Relaxed crystal structures

WMo3 (Pm-3n), relaxed in r2SCAN:
{"group": "Pm-3n", "cell": {"a": 5.034}, "sites": [["Mo", "6c", 0.25, 0, 0.5], ["W", "2a", 0, 0, 0]]}
